Relaxed structures from a DFT study of these cases:
- W on In's site with added H near the interface of amorphous HfO2 on amorphous In3GaZn2O8
- W on In's site near the interface of amorphous HfO2 on amorphous In3GaZn2O8

They can include metastable forms and reference structures, such as a clean host or a free molecule. Learned potentials proposed many of the starting structures, and made any amorphous part.

A periodic cell (Ga10HHf40In29O160WZn20, charge +4), relaxed in HSE06:
261
Lattice="11 0 0 0 11 0 0 0 26.6804" pbc="T T T"
O 4.354 5.76 0.343
In 1.719 9.221 0.252
O 5.061 0.005 0.521
Ga 0.838 4.052 0.736
O 3.47 8.265 0.74
In 9.669 1.793 0.925
O 10.523 5.378 0.93
Zn 5.055 1.866 1.047
O 0.414 7.771 1.142
O 7.024 5.302 1.444
Zn 6.925 7.395 1.411
O 7.439 9.631 1.469
O 8.874 7.334 1.643
In 9.624 9.383 1.778
In 1.912 0.922 1.878
O 0.6 2.573 1.911
In 4.864 9.494 1.936
O 0.71 10.197 1.913
O 1.952 5.035 1.967
In 3.663 6.517 2.107
Zn 7.214 0.424 2.164
In 8.894 5.241 2.331
O 3.557 2.14 2.382
Zn 5.874 4.111 2.368
Ga 0.737 6.422 2.395
O 9.241 0.396 2.457
O 6.396 2.265 2.508
O 9.17 3.2 2.811
O 5.395 7.609 2.772
O 3.128 10.399 2.923
Zn 3 3.785 3.213
O 2.119 7.292 3.328
O 4.599 5.014 3.483
O 5.788 10.693 3.527
O 10.527 5.873 3.673
In 1.567 9.215 3.67
Zn 4.248 0.863 3.763
Zn 7.729 2.406 3.91
O 10.288 9.087 3.914
In 10.985 3.401 3.976
O 0.623 1.33 4.322
O 7.949 5.606 4.284
In 9.962 0.117 4.463
In 5.832 6.533 4.599
In 9.263 7.368 4.617
O 1.871 3.896 4.771
O 8.031 0.653 4.904
O 7.304 8.046 4.952
In 6.626 9.902 5.252
O 3.49 1.342 5.439
O 7.107 3.084 5.673
O 9.836 3.637 5.736
O 3.948 6.915 5.754
O 1.87 9.263 5.758
Ga 8.151 4.618 5.869
In 2.711 5.249 6.058
In 1.543 1.201 6.181
O 6.374 5.467 6.361
O 4.769 9.705 6.407
O 9.976 7.799 6.54
Ga 3.373 8.474 6.523
O 10.676 0.032 6.554
Ga 4.28 0.441 6.814
In 7.678 1.386 6.835
Zn 5.527 3.593 6.817
Zn 0.286 9.167 6.893
O 7.432 10.328 7.148
O 5.619 1.545 7.341
O 1.085 5.547 7.293
O 3.871 4.285 7.459
In 10.724 4.026 7.61
O 8.819 5.189 7.609
O 2.773 0.386 7.857
O 0.813 2.251 7.918
Ga 9.273 6.953 7.947
Zn 6.277 6.36 7.951
O 2.874 8.144 8.327
O 8.83 2.083 8.364
In 10.387 0.61 8.563
Zn 1.547 6.698 8.73
O 7.667 7.531 8.689
O 6.271 3.732 8.931
O 0.5 9.674 8.915
In 7.189 9.585 9.006
Zn 5.668 1.835 9.279
O 10.606 7.089 9.324
Zn 2.117 2.055 9.369
In 2.533 10.003 9.399
In 4.29 4.52 9.513
In 8.185 3.748 9.576
O 5.393 6.393 9.645
O 10.221 4.318 9.749
O 9.074 10.142 9.667
O 3.978 2.494 9.842
O 6.597 0.378 10.051
O 2.697 5.846 10.116
Ga 10.333 8.861 10.198
O 4.285 9.52 10.44
O 10.462 1.144 10.562
In 3.903 7.513 10.638
O 2.295 0.567 10.725
Ga 9.892 5.965 10.784
In 6.985 7.006 10.998
In 8.441 0.711 11.101
O 1.662 3.133 11.104
O 8.091 5.299 11.112
O 6.777 9.025 11.076
O 9.124 7.671 11.214
O 1.918 8.073 11.373
O 8.505 2.765 11.53
In 10.66 3.01 11.549
Ga 5.544 10.396 11.517
Zn 0.783 0.307 11.888
In 3.605 2.061 11.877
O 4.038 4.247 11.95
In 2.046 4.987 11.958
O 10.816 9.453 11.978
O 10.924 5.336 12.155
O 5.474 1.107 12.335
O 5.197 6.885 12.37
Zn 8.083 4.169 12.872
In 8.903 8.894 12.909
O 8.003 10.789 12.89
W 1.299 8.363 13.06
O 1.901 10.06 13.139
O 10.919 1.538 13.184
Ga 4.979 5.198 13.178
O 2.168 6.636 13.441
O 5.172 9.922 13.461
O 2.788 1.437 13.637
O 6.404 4.218 13.71
O 10.692 7.658 13.727
O 1.31 4.104 13.873
O 7.643 7.675 13.915
Zn 5.765 8.107 13.905
Hf 6.349 0.495 14.239
Zn 3.43 10.649 14.241
O 9.336 4.544 14.299
Hf 0.043 5.654 14.374
H 0.822 10.502 14.524
Hf 1.286 2.323 14.63
Zn 9.797 0.897 14.736
O 4.295 5.312 14.905
O 1.957 8.474 14.908
O 5.226 1.973 15.107
O 8.08 0.473 15.349
O 0.327 10.679 15.337
Zn 8.207 6.791 15.521
Hf 3.117 6.903 15.53
O 4.836 8.02 15.598
O 10.53 2.475 15.68
Hf 5.827 3.922 15.731
O 1.469 5.8 15.959
O 5.771 10.746 16.075
O 9.972 6.012 16.151
O 3.026 10.75 16.151
O 2.45 2.439 16.259
O 7.522 2.841 16.285
O 6.944 5.484 16.338
Hf 9.265 3.916 16.412
Hf 4.301 1.246 16.843
Hf 1.43 9.608 16.829
O 7.627 7.99 16.997
Hf 5.776 8.96 17.173
Hf 7.795 0.96 17.311
O 4.699 3.416 17.3
O 2.531 7.847 17.365
O 10.801 8.277 17.414
O 0.082 4.152 17.62
Hf 0.567 6.373 17.738
O 9.472 10.719 17.651
Hf 1.964 3.332 17.959
O 9.209 2.111 18.231
O 8.623 4.698 18.166
O 5.935 1.293 18.256
Hf 7.063 6.05 18.333
Hf 9.011 8.842 18.336
O 5.292 7.403 18.377
O 4.462 9.924 18.478
O 7.193 10.057 18.462
O 1.304 10.669 18.489
O 3.354 1.916 18.668
O 2.14 5.193 18.736
O 0.866 2.126 19.117
Hf 10.459 0.576 19.256
O 5.976 4.83 19.308
Hf 5.245 3.016 19.437
Hf 3.629 8.147 19.438
Hf 9.996 3.693 19.456
O 10.643 5.882 19.536
O 8.328 7.221 19.471
O 1.491 7.72 19.77
O 10.011 9.515 19.976
Hf 5.884 10.704 20.02
Hf 2.5 0.686 20.104
O 6.822 2.434 20.483
O 4.51 1.033 20.708
O 9.802 1.95 20.699
O 8.661 4.53 20.714
Hf 1.512 5.79 20.685
O 3.62 6.552 20.665
O 2.706 9.721 20.749
O 5.055 9.031 20.876
O 0.628 0.198 21
O 0.462 3.991 21.021
O 4.315 3.686 21.147
Hf 9.268 6.363 21.161
Hf 0.694 9.081 21.208
O 7.316 10.627 21.354
O 2.295 1.935 21.713
O 0.092 6.979 21.893
Hf 7.469 3.474 21.995
Hf 0.306 2.146 22.08
O 8.01 7.623 22.097
Hf 4.398 5.484 22.243
O 6.412 5.2 22.4
O 2.256 5.631 22.556
Hf 3.895 9.13 22.605
Hf 4.153 2.145 22.655
Hf 8.191 9.534 22.671
O 1.955 8.558 22.825
O 10.205 9.401 22.79
O 4.214 0.024 23.111
O 8.862 5.377 23.08
O 6.194 2.346 23.253
O 8.888 2.619 23.27
O 4.798 7.369 23.268
O 4.039 4.037 23.638
O 0.59 0.67 23.71
O 0.429 3.244 23.809
Hf 7.262 6.584 23.808
Hf 1.352 6.864 23.845
O 7.279 8.642 24.275
O 8.617 10.91 24.266
Hf 9.721 4.204 24.54
O 3.214 1.81 24.556
Hf 7.532 1.702 24.68
Hf 10.514 10.24 24.684
O 3.742 9.188 24.847
O 6.143 0.189 24.94
O 10.935 5.901 24.919
O 5.756 5.804 25.003
O 2.813 6.298 25.065
Hf 4.136 0.103 25.25
Hf 1.181 1.895 25.239
O 0.587 8.491 25.247
O 8.052 3.499 25.491
O 8.412 6.252 25.507
Hf 3.856 4.335 25.606
Hf 4.494 7.384 25.594
Hf 7.3 9.876 26.066
O 10.866 0.558 26.19
O 10.604 3.115 26.198
O 9.307 9.132 26.228
O 2.177 3.49 26.279
Zn 6.786 4.703 26.298
O 5.292 3.201 26.401
Hf 10.039 7.095 26.365
O 2.389 0.267 26.497
O 6.035 8.302 26.57
O 7.94 0.955 26.66

A periodic cell (Ga10HHf40In29O160WZn20, charge +4), relaxed in HSE06:
261
Lattice="11 0 0 0 11 0 0 0 26.6804" pbc="T T T"
In 1.717 9.23 0.248
O 4.345 5.766 0.343
O 5.06 0.009 0.523
Ga 0.837 4.058 0.735
O 3.465 8.271 0.743
In 9.665 1.797 0.924
O 10.517 5.383 0.92
Zn 5.051 1.871 1.049
O 0.407 7.777 1.143
O 7.02 5.304 1.441
Zn 6.924 7.401 1.422
O 7.436 9.634 1.47
O 8.871 7.338 1.692
In 9.627 9.388 1.774
In 1.912 0.931 1.886
O 0.598 2.583 1.912
In 4.865 9.497 1.94
O 0.713 10.205 1.908
O 1.949 5.036 1.97
In 3.663 6.521 2.111
Zn 7.21 0.426 2.166
In 8.89 5.222 2.32
O 3.557 2.147 2.389
Zn 5.875 4.113 2.371
Ga 0.734 6.424 2.392
O 9.239 0.396 2.453
O 6.391 2.265 2.512
O 9.167 3.188 2.813
O 5.39 7.61 2.78
O 3.132 10.408 2.925
Zn 3.003 3.792 3.223
O 2.114 7.296 3.323
O 4.601 5.016 3.486
O 5.792 10.691 3.534
O 10.528 5.846 3.661
In 1.573 9.22 3.66
Zn 4.256 0.869 3.768
Zn 7.721 2.4 3.917
O 10.298 9.094 3.913
In 10.997 3.406 3.973
O 0.644 1.325 4.306
O 7.936 5.585 4.278
In 9.966 0.13 4.45
In 5.828 6.525 4.613
In 9.248 7.361 4.556
O 1.885 3.894 4.791
O 8.031 0.648 4.906
O 7.301 8.038 4.942
In 6.638 9.897 5.259
O 3.509 1.345 5.451
O 7.1 3.067 5.687
O 9.844 3.619 5.727
O 3.942 6.903 5.751
O 1.889 9.273 5.751
Ga 8.147 4.596 5.858
In 2.739 5.221 6.098
In 1.553 1.174 6.171
O 6.373 5.462 6.382
O 4.781 9.702 6.41
O 10.669 0.033 6.534
O 9.982 7.743 6.481
Ga 3.384 8.468 6.519
Ga 4.303 0.442 6.824
In 7.699 1.376 6.845
Zn 0.254 9.149 6.806
Zn 5.544 3.589 6.885
O 7.471 10.315 7.158
O 1.122 5.507 7.341
O 5.641 1.531 7.378
O 3.892 4.306 7.545
In 10.736 3.996 7.605
O 8.805 5.129 7.599
O 2.793 0.389 7.863
O 0.824 2.222 7.913
Ga 9.256 6.899 7.877
Zn 6.318 6.314 8.006
O 2.914 8.119 8.335
O 8.855 2.054 8.379
In 10.409 0.583 8.575
O 7.713 7.509 8.685
Zn 1.592 6.67 8.762
O 0.515 9.646 8.797
O 6.287 3.705 8.965
In 7.271 9.557 9.014
O 10.563 6.985 9.241
Zn 5.702 1.802 9.325
Zn 2.145 2.03 9.35
In 2.518 9.986 9.368
In 8.207 3.752 9.571
In 4.32 4.501 9.607
O 10.241 4.298 9.735
O 5.484 6.324 9.722
O 9.168 10.072 9.728
O 3.997 2.457 9.868
O 6.651 0.348 10.084
Ga 10.452 8.723 10.071
O 2.737 5.967 10.246
O 4.252 9.539 10.444
O 10.499 1.105 10.591
In 4.054 7.543 10.615
O 2.242 0.518 10.717
Ga 9.956 5.984 10.802
O 6.699 8.967 10.987
In 8.495 0.683 11.131
O 1.688 3.106 11.084
O 8.179 5.341 11.129
In 7.078 7.019 11.162
O 1.045 8.155 11.16
O 9.309 7.785 11.304
O 8.475 2.761 11.502
In 10.653 3.028 11.508
Ga 5.567 10.383 11.532
In 3.563 1.998 11.893
Zn 0.85 0.422 12.028
O 4.043 4.205 11.976
In 2.052 4.93 12.008
O 10.921 5.229 12.159
O 5.428 1.101 12.333
O 5.212 6.887 12.396
O 2.746 9.358 12.773
Zn 8.08 4.139 12.876
O 8.01 10.733 12.883
W 1.303 8.357 12.973
O 0.04 9.819 12.962
In 9.063 8.898 13.098
O 10.803 1.679 13.177
Ga 4.956 5.209 13.195
O 2.14 6.659 13.339
O 2.539 1.135 13.498
O 5.322 9.926 13.489
O 6.388 4.223 13.702
O 10.685 7.509 13.783
O 7.663 7.602 13.828
O 1.359 4.041 13.903
Zn 5.8 8.098 13.931
Hf 6.36 0.522 14.24
Zn 3.425 10.486 14.247
O 9.273 4.551 14.33
Hf 0.026 5.593 14.389
H 0.435 10.427 14.546
Zn 9.732 1.026 14.703
Hf 1.249 2.235 14.669
O 4.277 5.387 14.912
O 1.82 8.581 14.952
O 5.149 1.984 15.07
O 8.095 0.458 15.34
O 0.411 10.936 15.376
Zn 8.209 6.761 15.492
Hf 3.056 7.014 15.506
O 4.801 8.095 15.582
O 10.528 2.542 15.697
Hf 5.795 3.933 15.719
O 1.471 5.836 15.943
O 5.827 10.81 16.114
O 2.46 2.422 16.247
O 9.957 5.988 16.186
O 3.083 10.732 16.15
O 7.477 2.819 16.259
O 6.946 5.469 16.338
Hf 9.213 3.927 16.442
Hf 4.304 1.252 16.848
Hf 1.419 9.652 16.804
O 7.621 8.008 16.953
Hf 5.769 8.984 17.174
Hf 7.772 0.948 17.307
O 4.698 3.424 17.3
O 2.54 7.885 17.36
O 10.795 8.297 17.4
O 0.067 4.168 17.63
Hf 0.545 6.379 17.723
O 9.454 10.725 17.655
Hf 1.951 3.344 17.944
O 9.19 2.125 18.212
O 8.589 4.697 18.196
O 5.931 1.306 18.281
Hf 7.037 6.063 18.331
Hf 9.005 8.844 18.325
O 5.292 7.425 18.369
O 4.461 9.944 18.483
O 7.184 10.054 18.468
O 1.301 10.705 18.485
O 3.343 1.937 18.67
O 2.128 5.2 18.728
O 0.852 2.149 19.112
Hf 10.452 0.586 19.248
O 5.953 4.853 19.316
Hf 5.235 3.031 19.442
Hf 3.616 8.165 19.434
Hf 9.989 3.7 19.46
O 10.63 5.899 19.533
O 8.31 7.229 19.459
O 1.485 7.734 19.766
O 10.007 9.518 19.965
Hf 5.876 10.718 20.026
Hf 2.49 0.703 20.103
O 6.81 2.46 20.494
O 4.5 1.048 20.712
O 9.793 1.957 20.691
O 8.664 4.538 20.732
Hf 1.502 5.802 20.675
O 3.613 6.566 20.656
O 2.696 9.735 20.744
O 5.045 9.044 20.877
O 0.617 0.21 20.996
O 0.452 4.003 21.023
O 4.299 3.698 21.149
Hf 9.258 6.376 21.157
Hf 0.685 9.092 21.203
O 7.31 10.643 21.357
O 2.284 1.945 21.717
O 0.082 6.99 21.889
Hf 7.46 3.491 22.005
Hf 0.295 2.155 22.079
O 7.999 7.634 22.095
Hf 4.388 5.497 22.238
O 6.402 5.216 22.402
O 2.248 5.644 22.548
Hf 3.887 9.141 22.605
Hf 4.145 2.157 22.655
Hf 8.182 9.545 22.672
O 1.946 8.57 22.823
O 10.196 9.412 22.787
O 4.207 0.034 23.113
O 8.852 5.39 23.09
O 6.187 2.357 23.261
O 8.886 2.626 23.271
O 4.787 7.381 23.269
O 4.03 4.051 23.636
O 0.583 0.677 23.71
O 0.426 3.251 23.809
Hf 7.255 6.596 23.811
Hf 1.347 6.874 23.84
O 7.271 8.652 24.277
O 8.611 10.917 24.269
Hf 9.719 4.207 24.538
O 3.209 1.82 24.556
Hf 7.527 1.708 24.683
Hf 10.508 10.247 24.682
O 6.139 0.196 24.941
O 10.927 5.912 24.914
O 3.733 9.198 24.852
O 5.749 5.813 25.004
O 2.805 6.308 25.062
Hf 1.177 1.9 25.24
O 0.581 8.498 25.247
Hf 4.132 0.113 25.251
O 8.049 3.507 25.491
O 8.401 6.271 25.52
Hf 3.852 4.343 25.604
Hf 4.485 7.393 25.597
Hf 7.293 9.881 26.07
O 10.861 0.561 26.19
O 10.601 3.119 26.198
O 9.301 9.133 26.233
O 2.173 3.498 26.277
Zn 6.778 4.71 26.294
O 5.286 3.206 26.401
Hf 10.039 7.098 26.362
O 2.387 0.281 26.499
O 6.031 8.304 26.576
O 7.934 0.962 26.662

A periodic cell (Ga10HHf40In29O160WZn20, charge +2), relaxed in HSE06:
261
Lattice="11 0 0 0 11 0 0 0 26.6804" pbc="T T T"
In 1.72 9.242 0.244
O 4.346 5.785 0.339
O 5.081 0.011 0.504
Ga 0.834 4.082 0.742
O 3.472 8.288 0.731
O 10.519 5.408 0.925
In 9.651 1.816 0.96
Zn 5.122 1.871 1.062
O 0.399 7.811 1.136
O 7.041 5.299 1.437
Zn 6.917 7.379 1.398
O 7.422 9.674 1.482
O 8.862 7.359 1.6
In 9.61 9.404 1.792
In 1.942 0.949 1.865
O 0.624 2.589 1.914
O 1.95 5.075 1.949
In 4.891 9.512 1.941
O 0.705 10.243 1.876
In 3.669 6.537 2.116
Zn 7.23 0.412 2.307
In 8.91 5.26 2.345
O 3.597 2.151 2.377
Zn 5.934 4.11 2.418
Ga 0.736 6.46 2.39
O 9.243 0.409 2.504
O 6.438 2.264 2.549
O 9.18 3.198 2.773
O 5.406 7.624 2.761
O 3.147 10.425 2.878
Zn 3.033 3.811 3.184
O 2.116 7.355 3.283
O 4.616 5.027 3.435
In 1.543 9.273 3.612
O 5.793 10.687 3.575
O 10.52 5.944 3.663
Zn 4.251 0.867 3.786
O 10.275 9.092 3.889
Zn 7.786 2.416 3.98
In 0.019 3.333 3.975
O 7.928 5.613 4.241
O 0.647 1.268 4.335
In 9.961 0.088 4.543
In 5.821 6.559 4.611
O 1.888 3.923 4.705
In 9.283 7.373 4.664
O 7.331 8.07 4.929
O 8.039 0.651 4.985
In 6.673 9.915 5.321
O 3.51 1.31 5.474
O 9.807 3.615 5.628
O 3.863 6.886 5.604
O 7.098 3.06 5.72
O 1.89 9.414 5.659
Ga 8.117 4.624 5.832
In 2.666 5.209 6.098
In 1.573 1.038 6.206
O 6.341 5.484 6.312
Ga 3.35 8.462 6.363
O 4.786 9.667 6.358
O 10 7.841 6.572
O 10.702 10.943 6.589
Ga 4.325 0.399 6.835
Zn 5.532 3.594 6.902
In 7.692 1.406 6.972
Zn 0.425 9.096 6.968
O 7.466 10.341 7.24
O 1.014 5.378 7.313
O 5.612 1.549 7.407
O 3.848 4.299 7.5
O 8.828 5.229 7.471
In 10.604 3.861 7.614
O 2.84 0.265 7.903
O 0.921 2.157 7.924
Ga 9.234 6.938 7.928
O 2.618 8.09 8.03
O 9.169 2.237 8.117
Zn 6.408 6.067 8.087
In 10.463 0.556 8.601
Zn 1.492 6.573 8.706
O 6.342 4.126 8.824
O 7.639 7.519 8.753
O 0.534 9.642 8.959
In 7.131 9.611 9.097
O 10.524 6.943 9.314
Zn 5.482 1.378 9.387
Zn 2.243 1.936 9.351
In 2.707 9.802 9.395
In 4.283 4.566 9.546
O 7.348 1.316 9.731
In 8.052 3.414 9.715
O 5.247 6.503 9.665
O 10.076 4.221 9.775
O 5.21 10.417 9.787
O 4.069 2.526 9.867
O 9.082 10.02 9.857
Ga 10.392 8.67 10.148
O 2.588 5.893 10.208
O 10.621 1.038 10.615
O 2.513 0.412 10.734
Ga 9.796 5.826 10.842
In 3.778 7.592 10.784
In 6.901 6.937 10.911
O 1.735 3.054 11.071
In 8.629 0.727 11.224
O 7.983 5.234 11.157
O 9.139 7.611 11.292
O 6.79 8.991 11.27
In 10.729 2.974 11.531
O 0.71 8.215 11.486
Ga 5.583 10.401 11.642
O 8.637 2.761 11.759
In 3.668 2.141 11.917
Zn 1.109 0.446 12.048
O 4.021 4.293 11.957
In 1.997 4.964 12.012
H 2.642 9.599 12.045
O 10.831 5.091 12.227
O 5.534 1.16 12.29
O 5.219 6.874 12.418
In 8.525 8.871 12.818
Zn 7.99 4.172 12.935
O 2.188 9.736 12.889
O 7.817 10.838 12.859
O 10.89 1.469 13.198
Ga 4.927 5.229 13.225
W 0.78 8.242 13.315
O 2.183 6.845 13.351
O 10.458 9.607 13.41
O 2.683 1.304 13.527
O 5.155 9.989 13.49
O 6.258 4.109 13.729
O 1.501 3.939 13.813
O 10.55 7.098 13.901
Zn 5.641 8.101 13.936
O 7.505 7.751 14.102
Hf 6.36 0.592 14.274
Zn 3.346 10.581 14.27
Zn 9.896 0.284 14.505
O 8.924 4.796 14.477
Hf 10.969 5.112 14.538
Hf 1.22 2.106 14.733
O 4.263 5.425 14.96
O 1.599 8.601 15.018
O 5.095 1.973 15.121
O 8.174 0.504 15.288
O 10.659 3.234 15.437
Zn 8.278 6.664 15.458
Hf 2.966 7 15.482
O 0.502 0.26 15.621
O 4.675 8.139 15.599
Hf 5.732 3.936 15.748
O 1.462 5.739 15.963
O 5.888 10.811 16.12
O 3.09 10.696 16.185
O 2.442 2.393 16.308
O 7.393 2.773 16.278
O 6.963 5.388 16.418
O 9.958 5.934 16.351
Hf 9.055 3.963 16.559
Hf 1.286 9.809 16.777
Hf 4.277 1.233 16.897
O 7.575 7.935 17.028
Hf 5.751 8.961 17.157
Hf 7.777 0.913 17.261
O 4.652 3.428 17.342
O 2.458 7.827 17.361
O 10.754 8.324 17.411
Hf 0.546 6.407 17.723
O 9.45 10.706 17.672
O 0.055 4.145 17.753
Hf 1.937 3.359 17.977
O 9.23 2.143 18.103
O 5.931 1.305 18.295
O 8.524 4.684 18.33
Hf 8.975 8.819 18.343
Hf 6.992 6.092 18.368
O 5.243 7.429 18.369
O 4.452 9.953 18.465
O 7.174 10.049 18.458
O 1.288 10.694 18.558
O 3.336 1.933 18.707
O 2.135 5.206 18.777
O 0.869 2.127 19.166
Hf 10.447 0.577 19.26
O 5.888 4.888 19.354
Hf 3.553 8.182 19.396
Hf 5.221 3.043 19.454
Hf 9.989 3.703 19.498
O 8.28 7.231 19.508
O 10.623 5.929 19.565
O 1.454 7.753 19.792
O 9.981 9.521 19.989
Hf 5.864 10.723 20.011
Hf 2.47 0.722 20.137
O 6.814 2.507 20.497
O 4.502 1.063 20.729
O 9.766 1.948 20.675
Hf 1.486 5.817 20.685
O 3.591 6.617 20.671
O 8.694 4.545 20.806
O 2.684 9.748 20.754
O 5.033 9.063 20.865
O 0.59 0.218 21.033
O 0.441 4.004 21.052
O 4.276 3.708 21.162
Hf 9.255 6.395 21.182
Hf 0.668 9.106 21.221
O 7.301 10.66 21.344
O 2.264 1.954 21.754
O 0.072 7.007 21.925
Hf 7.44 3.522 22.023
Hf 0.265 2.158 22.095
O 7.992 7.662 22.113
Hf 4.375 5.52 22.23
O 6.39 5.248 22.404
O 2.241 5.66 22.558
Hf 3.883 9.151 22.59
Hf 4.137 2.176 22.665
Hf 8.172 9.574 22.674
O 1.942 8.586 22.832
O 10.186 9.428 22.805
O 4.196 0.045 23.112
O 8.838 5.427 23.125
O 6.179 2.377 23.268
O 8.895 2.648 23.262
O 4.787 7.397 23.269
O 4.03 4.076 23.642
O 0.571 0.698 23.724
O 0.422 3.267 23.819
Hf 7.24 6.633 23.824
Hf 1.336 6.893 23.85
O 7.254 8.695 24.28
O 8.609 10.954 24.253
Hf 9.722 4.231 24.545
O 3.208 1.841 24.559
Hf 7.531 1.73 24.685
Hf 10.492 10.271 24.7
O 3.732 9.215 24.849
O 6.136 0.227 24.93
O 10.918 5.93 24.927
O 5.741 5.828 25.009
O 2.799 6.329 25.067
Hf 4.131 0.129 25.245
O 0.571 8.524 25.245
Hf 1.17 1.921 25.252
O 8.043 3.539 25.474
O 8.379 6.317 25.526
Hf 3.859 4.356 25.612
Hf 4.478 7.412 25.602
Hf 7.275 9.925 26.09
O 10.854 0.591 26.2
O 10.594 3.139 26.212
O 9.286 9.18 26.231
O 2.171 3.517 26.28
Zn 6.773 4.724 26.299
O 5.291 3.207 26.396
Hf 10.014 7.132 26.374
O 2.387 0.296 26.484
O 7.944 0.991 26.644
O 6.033 8.322 26.576
